Relaxed surfaces of ZrCu2P2 (P-3m1)

Miller indices refer to the conventional cell with roughly a = 3.8 Å, c = 6.2 Å. A slab's termination, or an adsorbate's site, needn't be the most stable one. Unless it was free, the lattice is the bulk crystal's, which may come from another functional.

A (01-11) slab (6 Cu, 6 P and 3 Zr atoms), relaxed in r2SCAN:
15
Lattice="3.7987 0 0 -1.8994 6.9858 0 0 0 22.5753" pbc="T T F"
Cu 1.899 4.066 8.086
P -0.001 5.199 8.062
P 1.898 1.814 8.519
Zr 1.899 6.937 8.588
Cu -0.001 2.901 9.224
Cu 0.001 5.519 10.391
P 1.9 6.648 11.111
Zr 1.899 1.549 11.288
P 0 3.436 11.464
Cu 1.899 4.565 12.184
Cu 0.001 0.198 13.351
Zr 0 3.147 13.988
P 1.901 1.284 14.056
P 1.9 4.885 14.514
Cu 0.001 6.018 14.489

A (01-11) slab with H added as an adsorbate (12 Cu, 1 H, 12 P and 6 Zr atoms), relaxed in r2SCAN with the first 16 atoms held:
31
Lattice="1.8994 6.9858 0 -7.5974 0 0 0 0 22.5753" pbc="T T F"
Cu -5.699 4.066 6.836
Cu -1.9 4.066 6.836
P -3.799 5.199 6.812
P -0.001 5.199 6.812
P -5.699 1.814 7.269
P -1.901 1.814 7.269
Zr -5.698 6.937 7.338
Zr -1.9 6.937 7.338
Cu -3.8 2.901 7.974
Cu -0.001 2.901 7.974
Cu -3.798 5.519 9.141
Cu 0.001 5.519 9.141
P -5.698 6.648 9.861
P -1.899 6.648 9.861
Zr -5.698 1.549 10.038
Zr -1.899 1.549 10.038
P -3.796 3.44 10.227
P 0.001 3.402 10.202
Cu -5.723 4.542 10.95
Cu -1.869 4.541 10.952
Cu -3.799 0.155 12.09
Cu -0.001 0.185 12.122
P -5.674 1.264 12.772
P -1.925 1.26 12.771
Zr -3.797 3.129 12.76
Zr 0.003 3.127 12.933
P -5.69 4.901 13.266
P -1.908 4.896 13.272
Cu -3.798 6.027 13.292
Cu -0.001 6.024 13.303
H -0.006 2.482 14.689

A (01-11) slab with H added as an adsorbate (12 Cu, 1 H, 12 P and 6 Zr atoms), relaxed in r2SCAN with the first 16 atoms held:
31
Lattice="1.8994 6.9858 0 -7.5974 0 0 0 0 22.5753" pbc="T T F"
Cu -5.699 4.066 6.836
Cu -1.9 4.066 6.836
P -3.799 5.199 6.812
P -0.001 5.199 6.812
P -5.699 1.814 7.269
P -1.901 1.814 7.269
Zr -5.698 6.937 7.338
Zr -1.9 6.937 7.338
Cu -3.8 2.901 7.974
Cu -0.001 2.901 7.974
Cu -3.798 5.519 9.141
Cu 0.001 5.519 9.141
P -5.698 6.648 9.861
P -1.899 6.648 9.861
Zr -5.698 1.549 10.038
Zr -1.899 1.549 10.038
P -3.784 3.444 10.23
P -0.012 3.442 10.232
Cu -5.698 4.554 10.821
Cu -1.896 4.6 10.997
Cu 0.002 0.124 12.111
Cu -3.806 0.172 12.08
Zr -3.764 3.041 12.725
Zr -0.035 3.031 12.723
P -5.701 1.224 12.802
P -1.903 1.207 12.812
Cu -3.779 5.922 13.105
Cu -0.022 5.909 13.088
P -1.903 4.777 13.359
P -5.698 4.819 13.489
H -5.702 5.155 14.88

A (01-11) slab with CO added as an adsorbate (1 C, 12 Cu, 1 O, 12 P and 6 Zr atoms), relaxed in r2SCAN with the first 16 atoms held:
32
Lattice="1.8994 6.9858 0 -7.5974 0 0 0 0 22.5753" pbc="T T F"
Cu -5.699 4.066 6.836
Cu -1.9 4.066 6.836
P -3.799 5.199 6.812
P -0.001 5.199 6.812
P -5.699 1.814 7.269
P -1.901 1.814 7.269
Zr -5.698 6.937 7.338
Zr -1.9 6.937 7.338
Cu -3.8 2.901 7.974
Cu -0.001 2.901 7.974
Cu -3.798 5.519 9.141
Cu 0.001 5.519 9.141
P -5.698 6.648 9.861
P -1.899 6.648 9.861
Zr -5.698 1.549 10.038
Zr -1.899 1.549 10.038
P -3.8 3.443 10.224
P 0.001 3.424 10.184
Cu -1.875 4.549 10.948
Cu -5.722 4.553 10.951
Cu -3.804 0.165 12.094
Cu 0.005 0.182 12.103
Zr -3.8 3.135 12.737
P -5.685 1.259 12.809
P -1.913 1.261 12.797
Zr -0.002 3.136 12.8
Cu 0.002 6.011 13.241
P -5.696 4.878 13.278
P -1.9 4.876 13.278
Cu -3.798 6.01 13.294
C -0.009 2.514 15.078
O -0.013 2.16 16.154

A (01-11) slab with CO added as an adsorbate (1 C, 12 Cu, 1 O, 12 P and 6 Zr atoms), relaxed in r2SCAN with the first 16 atoms held:
32
Lattice="1.8994 6.9858 0 -7.5974 0 0 0 0 22.5753" pbc="T T F"
Cu -5.699 4.066 6.836
Cu -1.9 4.066 6.836
P -3.799 5.199 6.812
P -0.001 5.199 6.812
P -5.699 1.814 7.269
P -1.901 1.814 7.269
Zr -5.698 6.937 7.338
Zr -1.9 6.937 7.338
Cu -3.8 2.901 7.974
Cu -0.001 2.901 7.974
Cu -3.798 5.519 9.141
Cu 0.001 5.519 9.141
P -5.698 6.648 9.861
P -1.899 6.648 9.861
Zr -5.698 1.549 10.038
Zr -1.899 1.549 10.038
P -3.798 3.436 10.206
P -0.001 3.435 10.21
Cu -5.696 4.568 10.917
Cu -1.899 4.567 10.92
Cu -7.55 0.144 12.143
Cu -3.846 0.147 12.148
Zr -3.8 3.154 12.712
Zr 0.001 3.151 12.728
P -5.698 1.301 12.777
P -1.898 1.282 12.774
P -5.672 4.911 13.225
P -1.921 4.904 13.23
Cu 0 6.018 13.244
Cu -3.794 6.077 13.858
C -3.804 6.534 15.651
O -3.815 6.815 16.751
